Relaxed structures from a DFT study of these cases:
- bis(cyclopentadienyl)dimethylhafnium adsorbed on amorphous HfO2 with 6.7 OH per nm²
- the reaction O-H* + HfCp2Me2 → O-Hf(C5H5)Me2* + CpH (HfCp2Me2 = bis(cyclopentadienyl)dimethylhafnium) on amorphous HfO2 with 6.7 OH per nm²
- the reaction HfCp2Me2 → Hf(C5H5)2Me* + Me* (HfCp2Me2 = bis(cyclopentadienyl)dimethylhafnium) on amorphous HfO2 with 6.7 OH per nm²
- the reaction O-H* + HfCp2Me2 → O-Hf(C5H5)2Me* + CH4 (HfCp2Me2 = bis(cyclopentadienyl)dimethylhafnium) on amorphous HfO2 with 6.7 OH per nm²

They can include metastable forms and reference structures, such as a clean host or a free molecule. Learned potentials proposed many of the starting structures, and made any amorphous part.

A slab (C11H26Hf29O63), relaxed in r2SCAN+rVV10 with the first 49 atoms held:
129
Lattice="11.0452 0 0 -0.3012 10.8186 0 0 0 35" pbc="T T F"
H 3.936 6.808 6
O 4.146 7.474 6.655
H 0.503 1.544 7.021
H 2.618 3.776 7.005
O 1.034 0.885 7.479
O 1.971 3.436 7.627
H 6.892 8.544 7.691
O 1.544 9.102 7.87
O 9.528 8.735 8.066
Hf 3.057 7.979 8.209
H 4.377 10.627 8.22
O 2.018 6.307 8.3
O 4.565 9.685 8.312
O 6.901 8.256 8.61
Hf -0.088 9.996 8.558
O 10.165 4.413 8.75
Hf 2.333 1.742 8.914
O 4.261 1.958 8.916
Hf 1.026 4.792 8.981
H 6.879 6.044 8.958
O 9.872 0.572 9.287
O 6.962 5.309 9.578
O 7.57 2.533 9.751
Hf 8.725 8.243 9.782
O 1.72 0.124 9.932
Hf 5.617 9.168 10.042
O 1.548 3.061 10.13
Hf 8.717 4.309 10.109
O 3.958 7.954 10.117
Hf 5.618 2.347 10.356
O 9.403 6.454 10.39
O 10.53 9.066 10.431
O 5.564 0.263 10.567
Hf 8.797 1.012 10.78
O 7.66 9.826 10.836
O 0.983 5.385 10.872
O 5.046 4.194 10.951
O 6.887 7.56 10.973
O 9.74 2.813 11.216
Hf 6.206 5.764 11.69
O 1.466 8.172 11.661
Hf 0.732 10.249 11.7
Hf -0.152 6.857 11.828
Hf 0.517 3.438 11.92
O 7.726 4.499 11.956
O 4.279 2.08 12.061
O 6.846 1.814 12.203
Hf 3.387 7.977 12.179
O 5.192 9.052 12.168
O 9.954 0.162 12.264
O 0.977 1.476 12.338
O 4.174 6.112 12.329
O 2.798 10.177 12.548
Hf 5.15 0.3 12.635
O 10.299 5.035 12.596
Hf 7.385 8.7 12.742
Hf 4.025 4.007 12.767
O 9.407 8.09 12.79
O 2.09 3.858 13.16
O 6.736 6.885 13.463
O 6.688 10.458 13.489
Hf 7.478 3.123 13.614
O 5.769 4.239 13.619
O 0.452 9.902 13.728
O 0.391 6.867 13.914
Hf 10.792 1.062 13.991
O -0.069 3.153 14.236
O 3.026 8.108 14.237
O 8.861 1.726 14.26
O 4.427 0.165 14.529
Hf 10.229 5.15 14.582
O 8.282 4.701 14.803
Hf 10.164 8.593 14.753
O 7.945 8.761 14.832
Hf 2.251 10.086 14.762
H 5.791 4.883 14.93
O 3.202 5.181 15.005
Hf 7.917 0.127 15.139
O 1.576 1.219 15.07
O 6.569 1.861 15.106
Hf 1.869 3.325 15.167
O 3.896 2.841 15.327
Hf 7.426 6.696 15.366
Hf 1.942 6.796 15.363
O 9.632 10.517 15.393
O 9.463 6.836 15.621
O 0.751 5.051 15.824
O 5.878 5.329 15.848
O 0.998 8.612 15.856
Hf 4.938 1.312 16.104
O 3.142 10.64 16.704
O 6.257 10.685 16.712
Hf 4.197 4.66 16.809
O 6.653 7.664 16.951
H 6.158 9.752 16.984
O 2.988 6.481 17.143
O 2.347 3.603 17.261
H 6.066 7.148 17.52
H 2.611 10.58 17.503
O 5.051 2.787 17.619
H 1.665 4.186 17.616
H 3.189 7.016 17.918
H 5.6 2.944 18.39
O 4.937 5.369 18.526
H 7.728 5.729 18.918
H 4.699 8.566 18.949
H 3.06 8.149 19.484
H 7.122 8.236 19.572
H 1.827 5.59 19.671
C 4.121 8.121 19.768
C 7.413 6.065 19.894
H 3.285 3.363 19.953
C 7.078 7.387 20.237
Hf 4.912 6.056 20.325
C 2.473 5.353 20.504
H 4.207 8.813 20.614
C 3.239 4.181 20.658
C 7.176 5.243 21.022
H 7.343 4.177 21.081
C 2.72 6.192 21.618
C 6.667 7.396 21.597
H 2.282 7.163 21.787
C 3.987 4.303 21.852
C 6.748 6.079 22.085
H 6.344 8.263 22.154
H 4.67 3.569 22.253
C 3.645 5.542 22.457
H 6.504 5.753 23.084
H 4.034 5.926 23.387

A slab (C7H24Hf29O63), relaxed in r2SCAN+rVV10 with the first 49 atoms held:
123
Lattice="11.0452 0 0 -0.3012 10.8186 0 0 0 35" pbc="T T F"
H 3.936 6.808 6
O 4.146 7.474 6.655
H 0.503 1.544 7.021
H 2.618 3.776 7.006
O 1.034 0.885 7.479
O 1.971 3.436 7.627
H 6.892 8.544 7.691
O 1.544 9.102 7.87
O 9.528 8.735 8.066
Hf 3.057 7.979 8.209
H 4.377 10.627 8.22
O 2.018 6.307 8.3
O 4.565 9.685 8.312
O 6.901 8.256 8.61
Hf -0.088 9.996 8.558
O 10.165 4.413 8.75
Hf 2.333 1.742 8.914
O 4.261 1.958 8.916
Hf 1.026 4.792 8.981
H 6.879 6.044 8.958
O 9.872 0.572 9.287
O 6.962 5.309 9.578
O 7.57 2.533 9.751
Hf 8.725 8.243 9.782
O 1.72 0.124 9.932
Hf 5.617 9.168 10.042
O 1.548 3.061 10.13
Hf 8.717 4.309 10.109
O 3.958 7.954 10.117
Hf 5.618 2.347 10.356
O 9.403 6.454 10.39
O 10.53 9.066 10.431
O 5.564 0.263 10.567
Hf 8.797 1.012 10.78
O 7.66 9.826 10.836
O 0.983 5.385 10.872
O 5.046 4.194 10.951
O 6.887 7.56 10.973
O 9.74 2.813 11.216
Hf 6.206 5.764 11.69
O 1.466 8.172 11.661
Hf 0.732 10.249 11.7
Hf -0.152 6.857 11.828
Hf 0.517 3.438 11.92
O 7.726 4.499 11.956
O 4.279 2.08 12.061
O 6.846 1.814 12.203
Hf 3.387 7.977 12.179
O 5.192 9.052 12.168
O 9.958 0.171 12.263
O 0.984 1.48 12.335
O 4.177 6.12 12.332
Hf 5.167 0.302 12.639
O 10.29 5.041 12.58
O 2.795 10.183 12.558
Hf 4.022 3.996 12.764
O 9.407 8.109 12.791
Hf 7.383 8.675 12.765
O 2.081 3.898 13.151
O 6.784 6.858 13.502
O 6.697 10.448 13.502
Hf 7.471 3.14 13.599
O 5.771 4.267 13.588
O 0.448 9.915 13.726
O 0.394 6.873 13.903
Hf 10.786 1.071 13.982
O -0.078 3.16 14.205
O 8.854 1.735 14.269
O 3.025 8.116 14.255
O 4.454 0.128 14.541
Hf 10.219 5.158 14.561
Hf 10.155 8.615 14.742
O 8.277 4.706 14.767
Hf 2.247 10.098 14.757
H 5.705 4.97 14.854
O 7.936 8.762 14.874
O 6.535 1.876 15.039
O 3.17 5.22 15.021
Hf 7.91 0.156 15.148
O 1.566 1.237 15.056
Hf 1.847 3.343 15.146
O 3.886 2.881 15.217
Hf 1.906 6.808 15.369
O 9.62 10.534 15.392
Hf 7.445 6.677 15.464
O 9.483 6.854 15.583
O 0.724 5.044 15.815
O 5.785 5.399 15.779
O 0.987 8.64 15.853
Hf 4.903 1.391 16.057
H 5.59 8.327 16.57
O 3.114 10.736 16.69
O 6.595 0.079 16.798
Hf 4.159 4.718 16.818
H 8.151 4.977 16.903
O 6.363 7.834 16.868
O 2.355 3.579 17.227
O 2.88 6.453 17.193
H 6.208 10.128 17.373
H 2.581 10.715 17.489
O 5.047 2.864 17.562
H 1.673 4.131 17.627
C 7.993 5.654 17.753
H 4.065 8.761 17.827
H 3.088 6.994 17.962
H 8.991 5.936 18.095
H 5.547 2.991 18.371
H 7.601 4.93 18.481
O 4.968 5.466 18.503
Hf 6.183 6.907 18.795
C 4.55 8.554 18.79
H 4.93 9.525 19.139
H 3.743 8.317 19.5
H 9.125 7.374 19.988
C 8.134 7.294 20.406
H 7.425 9.402 20.421
C 7.242 8.359 20.636
H 7.92 5.104 20.756
C 7.493 6.094 20.805
C 6.048 7.819 21.175
C 6.209 6.423 21.293
H 5.169 8.38 21.447
H 5.468 5.726 21.654

A slab (C7H24Hf29O63), relaxed in r2SCAN+rVV10 with the first 49 atoms held:
123
Lattice="11.0452 0 0 -0.3012 10.8186 0 0 0 35" pbc="T T F"
H 3.936 6.808 6
O 4.146 7.474 6.655
H 0.503 1.544 7.021
H 2.618 3.776 7.006
O 1.034 0.885 7.479
O 1.971 3.436 7.627
H 6.892 8.544 7.691
O 1.544 9.102 7.87
O 9.528 8.735 8.066
Hf 3.057 7.979 8.209
H 4.377 10.627 8.22
O 2.018 6.307 8.3
O 4.565 9.685 8.312
O 6.901 8.256 8.61
Hf -0.088 9.996 8.558
O 10.165 4.413 8.75
Hf 2.333 1.742 8.914
O 4.261 1.958 8.916
Hf 1.026 4.792 8.981
H 6.879 6.044 8.958
O 9.872 0.572 9.287
O 6.962 5.309 9.578
O 7.57 2.533 9.751
Hf 8.725 8.243 9.782
O 1.72 0.124 9.932
Hf 5.617 9.168 10.042
O 1.548 3.061 10.13
Hf 8.717 4.309 10.109
O 3.958 7.954 10.117
Hf 5.618 2.347 10.356
O 9.403 6.454 10.39
O 10.53 9.066 10.431
O 5.564 0.263 10.567
Hf 8.797 1.012 10.78
O 7.66 9.826 10.836
O 0.983 5.385 10.872
O 5.046 4.194 10.951
O 6.887 7.56 10.973
O 9.74 2.813 11.216
Hf 6.206 5.764 11.69
O 1.466 8.172 11.661
Hf 0.732 10.249 11.7
Hf -0.152 6.857 11.828
Hf 0.517 3.438 11.92
O 7.726 4.499 11.956
O 4.279 2.08 12.061
O 6.846 1.814 12.203
Hf 3.387 7.977 12.179
O 5.192 9.052 12.168
O 9.964 0.181 12.26
O 0.996 1.49 12.349
O 4.183 6.127 12.345
Hf 5.165 0.303 12.643
O 10.285 5.043 12.589
O 2.788 10.195 12.561
Hf 4.035 3.965 12.81
O 9.402 8.116 12.811
Hf 7.383 8.691 12.756
O 2.071 3.995 13.149
O 6.779 6.87 13.471
O 6.716 10.463 13.485
Hf 7.483 3.142 13.578
O 5.805 4.306 13.591
O 0.442 9.918 13.73
O 0.397 6.868 13.908
Hf 10.783 1.07 13.991
O -0.062 3.158 14.195
O 3.004 8.122 14.247
O 8.855 1.747 14.299
O 4.486 0.046 14.552
Hf 10.251 5.149 14.574
O 8.296 4.708 14.797
Hf 10.153 8.616 14.76
Hf 2.25 10.091 14.762
O 3.862 2.813 14.904
H 5.741 4.922 14.904
O 7.884 8.744 14.903
O 6.499 1.879 14.957
O 1.544 1.237 15.084
Hf 1.874 3.34 15.114
O 3.225 5.266 15.094
Hf 7.885 0.166 15.154
Hf 7.477 6.622 15.36
Hf 1.908 6.814 15.368
O 9.592 10.524 15.387
O 9.5 6.84 15.588
O 0.762 5.025 15.817
O 5.851 5.377 15.818
O 0.976 8.648 15.854
Hf 4.854 1.452 15.967
O 3.09 10.812 16.701
O 6.575 0.19 16.794
Hf 4.197 4.887 16.905
H 6.677 8.359 17.146
O 2.509 3.527 17.175
O 2.826 6.557 17.232
O 6.859 7.417 17.17
H 2.753 0.163 17.401
O 5.109 2.98 17.433
H 8.05 4.999 17.372
H 6.215 10.467 17.597
H 1.79 3.951 17.659
H 5.917 3.085 17.945
H 2.948 7.091 18.019
H 9.162 6.087 18.193
C 8.304 5.423 18.359
O 4.957 5.691 18.512
H 5.399 9.101 18.597
H 8.669 4.574 18.945
H 7.139 9.373 18.951
Hf 6.528 6.584 19.225
C 6.216 8.885 19.306
H 5.949 9.372 20.246
H 7.053 3.893 20.833
C 6.856 4.919 21.105
H 4.642 4.987 21.231
H 8.902 5.803 21.192
C 5.59 5.489 21.338
C 7.835 5.928 21.3
C 5.772 6.856 21.62
C 7.168 7.123 21.618
H 4.992 7.577 21.811
H 7.627 8.082 21.799

A slab (H14Hf28O63), relaxed in r2SCAN+rVV10 with the first 49 atoms held:
105
Lattice="11.0452 0 0 -0.3012 10.8186 0 0 0 35" pbc="T T F"
H 3.936 6.808 6
O 4.147 7.473 6.655
H 0.503 1.544 7.021
H 2.618 3.776 7.005
O 1.034 0.885 7.479
O 1.971 3.436 7.627
H 6.892 8.544 7.691
O 1.544 9.102 7.869
O 9.528 8.735 8.066
Hf 3.057 7.979 8.209
H 4.377 10.627 8.22
O 2.018 6.307 8.3
O 4.565 9.685 8.311
O 6.901 8.257 8.61
Hf -0.088 9.996 8.559
O 10.165 4.413 8.75
Hf 2.333 1.742 8.914
O 4.261 1.958 8.916
Hf 1.026 4.792 8.981
H 6.879 6.044 8.958
O 9.872 0.572 9.287
O 6.962 5.309 9.578
O 7.571 2.533 9.751
Hf 8.725 8.243 9.782
O 1.72 0.124 9.932
Hf 5.617 9.168 10.042
O 1.548 3.061 10.13
Hf 8.717 4.309 10.109
O 3.958 7.954 10.117
Hf 5.618 2.347 10.356
O 9.403 6.454 10.389
O 10.53 9.066 10.431
O 5.564 0.263 10.567
Hf 8.797 1.012 10.78
O 7.66 9.826 10.836
O 0.983 5.385 10.872
O 5.046 4.194 10.951
O 6.887 7.56 10.973
O 9.74 2.813 11.216
Hf 6.206 5.764 11.69
O 1.466 8.172 11.661
Hf 0.733 10.249 11.7
Hf -0.152 6.857 11.828
Hf 0.517 3.438 11.92
O 7.726 4.499 11.956
O 4.279 2.079 12.061
O 6.846 1.814 12.203
Hf 3.387 7.977 12.179
O 5.192 9.052 12.168
O 9.957 0.164 12.263
O 0.98 1.477 12.338
O 4.173 6.112 12.327
O 2.797 10.177 12.549
Hf 5.154 0.3 12.634
O 10.298 5.037 12.595
Hf 7.384 8.696 12.744
Hf 4.026 4.006 12.765
O 9.406 8.09 12.791
O 2.089 3.869 13.161
O 6.733 6.884 13.467
O 6.69 10.459 13.487
Hf 7.481 3.125 13.61
O 5.772 4.24 13.608
O 0.451 9.903 13.728
O 0.391 6.87 13.918
Hf 10.79 1.062 13.99
O -0.071 3.154 14.231
O 3.019 8.108 14.241
O 8.86 1.724 14.261
O 4.432 0.151 14.532
Hf 10.225 5.152 14.581
O 8.281 4.697 14.805
Hf 10.157 8.594 14.752
O 7.942 8.763 14.834
Hf 2.248 10.084 14.761
H 5.796 4.865 14.923
O 3.202 5.196 15.013
Hf 7.914 0.127 15.14
O 1.574 1.224 15.069
O 6.564 1.863 15.093
Hf 1.863 3.327 15.163
O 3.903 2.857 15.31
Hf 7.419 6.692 15.376
Hf 1.931 6.8 15.374
O 9.63 10.519 15.393
O 9.46 6.837 15.618
O 0.747 5.049 15.82
O 5.88 5.308 15.842
O 0.995 8.619 15.859
Hf 4.931 1.322 16.088
O 3.117 10.675 16.71
O 6.249 10.699 16.712
Hf 4.189 4.669 16.803
O 6.639 7.645 16.954
H 6.155 9.771 17
O 2.351 3.587 17.249
O 2.962 6.455 17.166
H 6.049 7.143 17.535
H 2.515 10.727 17.457
O 5.05 2.802 17.614
H 1.68 4.161 17.638
H 3.17 6.918 17.982
H 5.464 2.809 18.477
O 4.915 5.532 18.487
H 5.659 5.206 18.995

A slab (C12H30Hf29O63), relaxed in r2SCAN+rVV10 with the first 49 atoms held:
134
Lattice="11.0452 0 0 -0.3012 10.8186 0 0 0 35" pbc="T T F"
H 3.936 6.808 6
O 4.146 7.474 6.655
H 0.503 1.544 7.021
H 2.618 3.776 7.005
O 1.034 0.885 7.479
O 1.971 3.436 7.627
H 6.892 8.544 7.691
O 1.544 9.102 7.87
O 9.528 8.735 8.066
Hf 3.057 7.979 8.209
H 4.377 10.627 8.22
O 2.018 6.307 8.3
O 4.565 9.685 8.312
O 6.901 8.256 8.61
Hf -0.088 9.996 8.558
O 10.165 4.413 8.75
Hf 2.333 1.742 8.914
O 4.261 1.958 8.916
Hf 1.026 4.792 8.981
H 6.879 6.044 8.958
O 9.872 0.572 9.287
O 6.962 5.309 9.578
O 7.57 2.533 9.751
Hf 8.725 8.243 9.782
O 1.72 0.124 9.932
Hf 5.617 9.168 10.042
O 1.548 3.061 10.13
Hf 8.717 4.309 10.109
O 3.958 7.954 10.117
Hf 5.618 2.347 10.356
O 9.403 6.454 10.39
O 10.53 9.066 10.431
O 5.564 0.263 10.567
Hf 8.797 1.012 10.78
O 7.66 9.826 10.836
O 0.983 5.385 10.872
O 5.046 4.194 10.951
O 6.887 7.56 10.973
O 9.74 2.813 11.216
Hf 6.206 5.764 11.69
O 1.466 8.172 11.661
Hf 0.732 10.249 11.7
Hf -0.152 6.857 11.828
Hf 0.517 3.438 11.92
O 7.726 4.499 11.956
O 4.279 2.08 12.061
O 6.846 1.814 12.203
Hf 3.387 7.977 12.179
O 5.192 9.052 12.168
O 9.975 0.162 12.236
O 0.99 1.483 12.344
O 4.176 6.118 12.333
O 2.783 10.155 12.543
Hf 5.219 0.302 12.649
O 10.286 5.038 12.581
Hf 4.026 3.987 12.771
O 9.397 8.105 12.826
Hf 7.36 8.724 12.793
O 2.079 3.896 13.163
O 6.783 6.873 13.481
Hf 7.468 3.118 13.605
O 5.777 4.295 13.6
O 6.669 10.442 13.591
O 0.443 9.896 13.717
O 0.415 6.845 13.9
Hf 10.765 1.056 13.964
O 8.847 1.723 14.218
O -0.086 3.152 14.204
O 3.033 8.124 14.263
O 4.356 0.228 14.48
Hf 10.254 5.128 14.561
Hf 10.161 8.589 14.741
Hf 2.235 10.096 14.723
O 8.287 4.725 14.807
H 5.74 5.032 14.817
O 3.197 5.246 14.993
O 7.91 8.686 14.977
O 1.538 1.234 15.072
O 6.511 1.923 15.057
Hf 1.841 3.306 15.141
O 3.877 2.905 15.205
Hf 7.968 0.23 15.347
O 9.65 10.491 15.346
Hf 7.516 6.637 15.374
Hf 1.918 6.816 15.365
O 9.533 6.803 15.616
O 0.752 5.026 15.829
O 5.825 5.468 15.759
O 0.974 8.612 15.852
Hf 4.898 1.36 16.038
H 5.497 9.691 16.306
O 5.938 10.52 16.521
Hf 4.182 4.691 16.716
O 3.079 10.68 16.674
H 8.948 2.318 17.05
O 2.41 3.556 17.224
O 2.963 6.457 17.168
C 8.442 1.378 17.312
H 9.658 9.266 17.421
H 2.466 10.717 17.414
O 5.136 2.88 17.528
O 7.142 7.01 17.503
H 1.728 4.082 17.656
H 6.306 6.499 17.74
H 10.197 6.63 17.755
H 7.588 1.653 17.948
H 6.015 2.974 17.912
H 9.139 0.834 17.965
H 3.079 6.889 18.016
H 4.925 8.738 18.318
O 5.052 5.551 18.376
C 9.756 8.727 18.353
C 10.056 7.354 18.542
H 5.536 4.986 18.984
H 6.703 10.626 18.963
C 5.455 8.804 19.256
Hf 7.72 7.733 19.38
C 9.627 9.326 19.624
C 6.403 9.805 19.595
H 8.085 4.978 19.801
H 9.402 10.365 19.803
C 10.1 7.11 19.929
H 4.771 7.001 20.343
C 5.367 7.899 20.328
C 7.597 5.736 20.428
H 10.29 6.157 20.395
H 6.571 5.413 20.628
C 9.822 8.323 20.602
C 6.865 9.525 20.906
C 6.247 8.338 21.348
H 8.111 5.711 21.394
H 7.585 10.106 21.459
H 9.768 8.457 21.673
H 6.416 7.843 22.292
